Relaxed structures: P2/c InNbO4(110) on Ia-3 Dy2O3(110)

2 cells of InNbO4(110) on 1 of Dy2O3(110), with [1-1-1] along [1-1-1]; the film is strained by +2.8% and −1.1% in the plane and −0.7% along its normal. The learned potential PET-MAD placed the film on the substrate, for up to three pairs of terminations. DFT then relaxed up to 6 Å on each side of the interface, with the rest of the substrate held and the rest of the film rigid, and the same atoms of each slab alone.

The interface (40 Dy, 20 In, 20 Nb and 140 O atoms), relaxed in r2SCAN+rVV10:
220
Lattice="9.1537 0 0 -3.0512 8.6302 0 0 0 50.4" pbc="T T F"
O 3.824 2.335 7.045
O 0.855 4.252 6.983
Dy 4.31 0.214 7.17
O 6.643 5.915 7.201
O 2.444 6.97 7.242
Dy 1.538 2.22 7.35
Dy 4.603 6.518 7.379
Dy -1.241 4.162 7.528
O 2.265 0.017 7.592
O -0.663 1.954 7.553
Dy 1.72 5.336 8.695
O 5.244 7.819 8.933
O 5.243 0.812 8.994
O 4.033 5.219 8.972
Dy -1.712 7.254 9.008
Dy 4.401 2.991 9.084
O 6.592 3.377 9.229
O -0.466 5.39 9.23
Dy 7.465 1.255 9.335
O 2.08 3.1 9.269
O -0.734 8.53 10.645
O 2.052 6.427 10.72
Dy 4.372 6.618 10.765
O -0.462 2.306 10.909
Dy 4.572 0 10.997
Dy -1.512 4.323 10.984
O 6.577 6.33 11.048
Dy 1.731 2.022 11.212
O 4.048 2.21 11.212
O 6.841 0.073 11.307
Dy -1.329 7.412 12.609
O 6.577 3.229 12.685
O 4.048 5.572 12.695
O -0.475 5.248 12.774
Dy 7.825 1.357 12.85
O 2.054 3.459 12.927
Dy 1.722 5.672 12.85
O 0.852 0.805 13.015
O 0.852 7.831 13.005
Dy 4.38 3.375 13.091
O 3.904 8.624 14.399
Dy 7.432 4.454 14.478
O -2.324 6.708 14.487
O 3.779 1.839 14.63
Dy 1.526 2.158 14.719
Dy 4.577 6.473 14.719
O -0.727 2.476 14.807
O 2.324 6.237 14.95
O 5.25 4.321 15.038
Dy 1.722 8.491 14.959
Dy 7.825 0.94 16.346
O 2.199 3.51 16.422
O -0.852 5.114 16.433
O 0.997 0.856 16.51
Dy 4.38 2.958 16.587
Dy -1.722 7.273 16.587
O 5.106 7.374 16.742
O 0.475 7.698 16.664
O 5.628 1.086 16.752
Dy 1.329 5.533 16.828
O 5.375 4.233 18.136
O 8.157 2.112 18.224
Dy 1.329 2.297 18.215
O 2.577 6.612 18.367
Dy 4.577 0 18.456
O 3.526 2.018 18.544
Dy -1.526 4.315 18.456
Dy 4.774 6.334 18.696
O -2.054 6.518 18.687
O 0.727 4.397 18.775
Dy 4.776 3.096 20.103
O 5.628 0.929 20.246
O 1.024 1.251 20.164
O 0.467 7.547 20.167
Dy 7.825 1.352 20.31
Dy 1.716 5.668 20.343
O 5.11 7.785 20.378
O 6.962 3.517 20.474
O 3.896 5.125 20.473
Dy -1.724 7.688 20.569
O 0.903 4.282 21.901
Dy 4.392 0.131 21.965
O 3.827 2.389 22.013
Dy 1.578 2.175 22.141
O 6.789 6.19 22.111
Dy 4.524 6.482 22.171
O 2.287 6.762 22.285
O 8.48 1.86 22.389
Dy -1.303 4.18 22.41
O 2.194 0.026 22.581
O 5.43 0.743 23.82
O 4.105 5.071 23.775
Dy 1.746 5.278 23.938
O -0.437 5.521 24.017
O 6.701 3.298 24.11
Dy -1.773 7.25 24.059
O 5.134 7.594 24.117
Dy 4.485 2.91 24.175
Dy 7.554 1.143 24.275
O 2.086 3.037 24.251
O -0.171 2.403 25.436
O 2.727 6.725 25.374
O 3.527 1.433 25.589
O 6.503 5.845 25.552
Nb 4.604 6.093 25.61
In -1.305 4.239 25.71
Nb 1.653 1.942 25.843
In 1.83 8.532 25.796
O 1.228 0.066 25.945
O 4.298 4.289 26.171
O 6.597 0.973 26.359
O 0.572 5.067 26.38
O 4.881 7.048 27.282
O 1.936 2.79 27.456
O 7.046 3.446 27.529
O 0.924 7.715 27.511
In -2.385 7.936 27.926
Nb 0.796 5.802 28.046
Nb 6.872 1.546 28.132
In 3.833 3.662 28.106
O 8.728 1.179 28.247
O -1.364 6.118 28.237
O 4.736 1.78 28.297
O 2.628 5.493 28.311
O 2.181 0.52 29.051
O 0.079 4.28 29.135
O 5.279 4.899 29.134
O 3.128 8.597 29.109
Nb 4.018 0.217 29.34
Nb 7.132 4.586 29.313
In 0.985 2.378 29.389
In 4.053 6.724 29.35
O 6.952 2.656 29.891
O 0.842 6.968 29.897
O 2.852 3.281 30.036
O 5.91 7.643 30.006
O 4.393 0.919 31.049
O -1.71 5.235 31.049
O 0.313 1.602 31.208
O 3.364 5.917 31.208
In 6.256 1.838 31.719
Nb 3.208 3.996 31.739
In 0.154 6.153 31.719
Nb -2.895 8.311 31.739
O 5.058 3.68 31.935
O -1.045 7.995 31.935
O 1.063 4.273 31.97
O 4.114 8.588 31.97
O 2.541 2.45 32.79
O 7.7 3.041 32.83
O 5.593 6.765 32.79
O 1.598 7.356 32.83
In 3.451 0.57 33.045
Nb 0.397 2.727 33.025
In 6.502 4.885 33.045
Nb 3.448 7.042 33.025
O 0.238 0.809 33.555
O 3.289 5.124 33.555
O 5.315 1.485 33.716
O -0.787 5.8 33.716
O 0.779 3.411 34.738
O 3.83 7.726 34.738
O 5.853 4.094 34.897
O -0.25 8.409 34.897
In 8.745 0.015 35.408
Nb 5.696 2.172 35.428
In 2.643 4.33 35.408
Nb -0.406 6.487 35.428
O 7.546 1.856 35.624
O 1.444 6.171 35.624
O 3.551 2.45 35.659
O 6.603 6.765 35.659
O 5.03 0.626 36.479
O 1.035 1.218 36.519
O -1.073 4.941 36.479
O 4.086 5.533 36.519
Nb 2.885 0.903 36.713
In -0.163 3.061 36.734
Nb 5.936 5.218 36.713
In 2.888 7.376 36.734
O 5.777 3.3 37.244
O -0.325 7.615 37.244
O 1.701 3.976 37.405
O 4.752 8.291 37.405
O 3.277 1.605 38.418
O 6.328 5.92 38.418
O 8.32 2.25 38.576
O 2.218 6.565 38.576
Nb 8.137 0.362 39.118
In 5.124 2.529 39.091
Nb 2.034 4.678 39.118
In -0.979 6.844 39.091
O 0.835 0.059 39.332
O 3.886 4.374 39.332
O 6.014 0.652 39.383
O -0.088 4.967 39.383
O 1.36 3.107 40.151
O 6.556 3.727 40.166
O 4.412 7.423 40.151
O 0.453 8.042 40.166
In 2.333 1.27 40.351
Nb -0.754 3.379 40.424
In 5.384 5.585 40.351
Nb 2.297 7.694 40.424
O 8.154 1.464 40.984
O 2.051 5.779 40.984
O 4.099 2.301 41.073
O -2.003 6.616 41.073
O -0.421 3.905 42.136
O 2.631 8.22 42.136
O 2.023 0.515 42.26
O 5.074 4.83 42.26
Nb 4.39 3.215 42.678
Nb -1.712 7.53 42.678
In 7.252 0.781 42.751
In 1.15 5.096 42.751
O 2.693 3.795 43.346
O 5.745 8.11 43.346
O 5.824 2.201 43.411
O -0.279 6.516 43.411

The strained slab of P2/c InNbO4(110) alone (20 In, 20 Nb and 80 O atoms), relaxed in r2SCAN+rVV10:
120
Lattice="9.1537 0 0 -3.0512 8.6302 0 0 0 32" pbc="T T F"
O 0.271 2.717 6.8
O 3.323 7.033 6.8
O 3.407 1.139 6.871
O 6.458 5.454 6.871
Nb 1.707 1.708 7.536
In -1.165 4.131 7.461
Nb 4.758 6.023 7.536
In 1.887 8.447 7.461
O 1.038 0.09 7.96
O 4.089 4.405 7.96
O 6.506 1.005 8.087
O 0.403 5.32 8.087
O 1.996 2.616 9.143
O 5.047 6.931 9.143
O 7.088 3.448 9.24
O 0.985 7.763 9.24
Nb 6.846 1.531 9.802
Nb 0.744 5.846 9.802
In 3.764 3.65 9.868
In -2.339 7.965 9.868
O 8.691 1.185 10.054
O 4.73 1.804 10.068
O 2.588 5.5 10.054
O -1.372 6.119 10.068
O 0.083 4.261 10.846
O 3.135 8.576 10.846
O 2.213 0.534 10.903
O 5.264 4.849 10.903
Nb 4.067 0.234 11.102
In 0.978 2.377 11.126
Nb 7.119 4.549 11.102
In 4.029 6.692 11.126
O 6.935 2.66 11.645
O 0.833 6.975 11.645
O 2.825 3.303 11.809
O 5.876 7.618 11.809
O 4.396 0.929 12.821
O -1.706 5.244 12.821
O 0.317 1.612 12.981
O 3.368 5.927 12.981
In 6.26 1.848 13.492
Nb 3.211 4.005 13.511
In 0.157 6.163 13.492
Nb -2.891 8.32 13.511
O 5.061 3.689 13.708
O 1.066 4.283 13.743
O -1.042 8.004 13.708
O 4.117 8.598 13.743
O 2.545 2.459 14.563
O 7.704 3.051 14.603
O 5.596 6.774 14.563
O 1.601 7.366 14.603
In 3.454 0.579 14.818
Nb 0.4 2.736 14.797
In 6.506 4.894 14.818
Nb 3.451 7.051 14.797
O 0.241 0.818 15.328
O 3.292 5.133 15.328
O 5.318 1.494 15.489
O -0.784 5.809 15.489
O 0.783 3.42 16.51
O 3.834 7.735 16.51
O 5.856 4.103 16.67
O -0.246 8.418 16.67
In 8.748 0.024 17.181
Nb 5.7 2.181 17.2
In 2.646 4.339 17.181
Nb -0.403 6.497 17.2
O 7.55 1.865 17.397
O 3.555 2.459 17.432
O 1.447 6.181 17.397
O 6.606 6.774 17.432
O 5.033 0.635 18.252
O 1.039 1.227 18.292
O -1.069 4.95 18.252
O 4.09 5.542 18.292
Nb 2.889 0.912 18.486
In -0.16 3.07 18.507
Nb 5.94 5.228 18.486
In 2.892 7.386 18.507
O 5.781 3.309 19.017
O -0.322 7.625 19.017
O 1.704 3.986 19.178
O 4.756 8.301 19.178
O 3.28 1.614 20.191
O 6.332 5.929 20.191
O 8.323 2.26 20.349
O 2.221 6.575 20.349
Nb 8.14 0.372 20.891
In 5.127 2.539 20.863
Nb 2.037 4.687 20.891
In -0.975 6.854 20.863
O 0.839 0.068 21.105
O 3.89 4.383 21.105
O 6.018 0.661 21.155
O -0.085 4.976 21.155
O 1.364 3.117 21.924
O 6.559 3.736 21.939
O 4.415 7.432 21.924
O 0.456 8.051 21.939
In 2.336 1.279 22.123
In 5.387 5.594 22.123
Nb -0.751 3.388 22.196
Nb 2.3 7.703 22.196
O 8.157 1.473 22.757
O 4.103 2.31 22.846
O 2.055 5.788 22.757
O -2 6.625 22.846
O -0.417 3.914 23.909
O 2.634 8.229 23.909
O 2.026 0.524 24.032
O 5.078 4.84 24.032
In 7.256 0.79 24.523
Nb 4.394 3.224 24.451
In 1.153 5.105 24.523
Nb -1.709 7.54 24.451
O 2.697 3.804 25.118
O 5.748 8.119 25.118
O 5.827 2.211 25.184
O -0.275 6.526 25.184

The interface (40 Dy, 20 In, 20 Nb and 140 O atoms), relaxed in r2SCAN+rVV10:
220
Lattice="9.1537 0 0 -3.0512 8.6302 0 0 0 50.4" pbc="T T F"
O 5.145 0.819 7.071
Dy 1.732 5.115 7.114
O 5.414 7.994 7.081
O 3.921 5.131 7.153
Dy 4.372 2.923 7.316
O -0.434 5.513 7.279
Dy -1.75 7.255 7.332
O 2.042 3.065 7.403
Dy 7.298 1.181 7.492
O 6.482 3.267 7.467
Dy 4.388 6.594 8.696
O -0.758 8.537 8.701
O 2.034 6.392 8.827
O -0.49 2.267 8.985
Dy -1.495 4.277 8.951
Dy 1.499 8.612 9.017
O 6.594 6.322 9.104
Dy 1.683 2.012 9.303
O 4.015 2.174 9.342
O 6.784 0.093 9.352
O 4.064 5.603 10.743
Dy -1.329 7.393 10.718
O 6.587 3.245 10.766
O -0.474 5.253 10.849
Dy 7.806 1.363 10.929
Dy 1.725 5.671 10.945
O 2.048 3.466 11.014
O 0.847 0.788 11.105
O 0.833 7.826 11.088
Dy 4.392 3.39 11.167
O 3.904 8.624 12.48
Dy 7.432 4.454 12.559
O -2.324 6.708 12.568
O 3.779 1.839 12.711
Dy 1.526 2.158 12.8
Dy 4.577 6.473 12.8
O -0.727 2.476 12.888
O 2.324 6.237 13.031
Dy 1.722 8.491 13.04
O 5.25 4.321 13.119
Dy 7.825 0.94 14.427
O 2.199 3.51 14.503
O -0.852 5.114 14.513
O 0.997 0.856 14.591
Dy 4.38 2.958 14.668
Dy -1.722 7.273 14.668
O 0.475 7.698 14.745
O 5.628 1.086 14.833
O 5.106 7.374 14.823
Dy 1.329 5.533 14.909
O 5.375 4.233 16.217
O 8.157 2.112 16.305
Dy 1.329 2.297 16.296
O 2.577 6.612 16.448
Dy 4.577 0 16.537
Dy -1.526 4.315 16.537
O 3.526 2.018 16.625
Dy 4.774 6.334 16.777
O -2.054 6.518 16.768
O 0.727 4.397 16.856
Dy 4.774 3.097 18.164
O 0.475 7.545 18.24
O 5.628 0.932 18.328
O 0.997 1.256 18.25
Dy 7.825 1.357 18.405
Dy 1.722 5.672 18.405
O 5.106 7.774 18.482
O 6.955 3.516 18.56
O 3.904 5.12 18.57
Dy -1.722 7.691 18.646
Dy 4.38 0.14 20.05
O 0.866 4.312 19.97
O 3.771 2.406 20.055
O 6.858 6.13 20.157
Dy 1.52 2.161 20.265
Dy 4.594 6.464 20.284
O 2.325 6.799 20.382
O 8.429 1.926 20.483
Dy -1.327 4.16 20.522
O 2.204 0.011 20.589
Dy 1.736 5.265 21.926
O 5.345 7.774 21.937
O 5.193 0.832 22.039
O 4.038 5.159 22.043
Dy 4.334 2.963 22.14
Dy -1.672 7.241 22.106
Dy 7.404 1.172 22.314
O 1.979 3.012 22.346
O 6.556 3.388 22.276
O -0.47 5.344 22.291
O -0.606 8.412 23.674
O 2.111 6.41 23.859
Dy 4.471 6.48 23.873
O -0.591 2.211 23.995
Dy -1.423 4.29 24.032
O 3.871 8.521 23.997
Dy 4.708 0.015 24.168
Dy 1.629 1.826 24.247
O 6.716 6.379 24.165
O 3.88 2.229 24.252
O 3.845 4.673 25.192
O -0.212 5.615 25.315
O 0.657 0.245 25.539
Nb -1.251 7.336 25.531
In 1.81 5.257 25.624
In 7.791 0.847 25.658
O 5.762 1.419 25.673
Nb 4.783 3.073 25.805
O 6.457 3.987 25.939
O 1.424 3.151 26.129
O 0.404 8.235 26.08
O 4.427 7.326 26.245
O -1.89 6.784 27.243
O 8.302 1.894 27.418
O 3.981 2.533 27.386
O 2.206 6.153 27.446
Nb 0.913 2.62 27.916
In 7.012 4.76 27.898
In 3.964 0.417 27.951
Nb 3.989 6.907 27.965
O 4.867 5.227 28.144
O 6.043 0.188 28.218
O 1.802 0.988 28.171
O -0.065 4.521 28.157
O 6.328 2.982 28.982
O 2.111 3.769 29.011
O 0.238 7.303 29.046
O 5.214 8.098 28.989
Nb 7.28 1.369 29.245
Nb 1.172 5.67 29.245
In -1.874 7.824 29.237
In 4.191 3.525 29.316
O -0.133 2.166 29.77
O 2.915 6.429 29.804
O 3.969 1.449 29.933
O 7.003 5.762 29.923
O 6.736 0.799 30.954
O 0.633 5.114 30.954
O 1.681 0.103 31.114
O 4.732 4.418 31.114
Nb 3.44 0.891 31.644
In 0.388 3.051 31.624
Nb 6.492 5.206 31.644
In 3.439 7.366 31.624
O 7.406 3.567 31.841
O 1.304 7.883 31.841
O 2.464 2.821 31.876
O 5.515 7.136 31.876
O -0.265 1.289 32.735
O 4.676 2.035 32.696
O 2.786 5.604 32.735
O -1.427 6.35 32.696
Nb 3.7 3.964 32.93
Nb -2.403 8.279 32.93
In 6.752 1.804 32.951
In 0.649 6.119 32.951
O 2.404 0.439 33.461
O 5.455 4.754 33.461
O 0.408 4.056 33.622
O 3.459 8.372 33.622
O 3.182 3.376 34.643
O 6.233 7.691 34.643
O 7.281 2.68 34.803
O 1.178 6.995 34.803
In 2.937 1.313 35.313
Nb -0.113 3.468 35.333
In 5.988 5.628 35.313
Nb 2.938 7.783 35.333
O 0.801 1.829 35.53
O 3.852 6.144 35.53
O 5.012 1.083 35.565
O -1.09 5.398 35.565
O 7.225 0.296 36.385
O 5.335 3.865 36.424
O 1.122 4.612 36.385
O -0.767 8.181 36.424
In 0.147 0.065 36.64
Nb 6.248 2.226 36.619
In 3.198 4.38 36.64
Nb 0.146 6.541 36.619
O 8.004 3.015 37.15
O 1.901 7.33 37.15
O 2.956 2.318 37.311
O 6.008 6.633 37.311
O 5.718 1.623 38.323
O -0.385 5.938 38.323
O 0.688 0.968 38.482
O 3.739 5.283 38.482
Nb 2.406 1.77 39.024
In -0.641 3.889 38.996
Nb 5.457 6.085 39.024
In 2.41 8.204 38.996
O 3.31 0.125 39.237
O 6.361 4.44 39.237
O 1.426 3.675 39.288
O 4.477 7.99 39.288
O 7.861 2.139 40.071
O 3.662 2.929 40.057
O 1.759 6.455 40.071
O -2.441 7.244 40.057
Nb 8.804 0.517 40.329
In 5.719 2.625 40.256
Nb 2.701 4.832 40.329
In -0.384 6.94 40.256
O 1.374 1.387 40.89
O 4.425 5.702 40.89
O 5.335 0.616 40.979
O -0.767 4.931 40.979
O 8.419 0.027 42.042
O 2.316 4.342 42.042
O 6.327 3.168 42.165
O 0.225 7.483 42.165
Nb 4.57 0.036 42.584
Nb -1.532 4.351 42.584
In 1.717 2.465 42.656
In 4.768 6.78 42.656
O 3.458 1.443 43.251
O -0.098 3.338 43.317
O 6.509 5.758 43.251
O 2.953 7.653 43.317
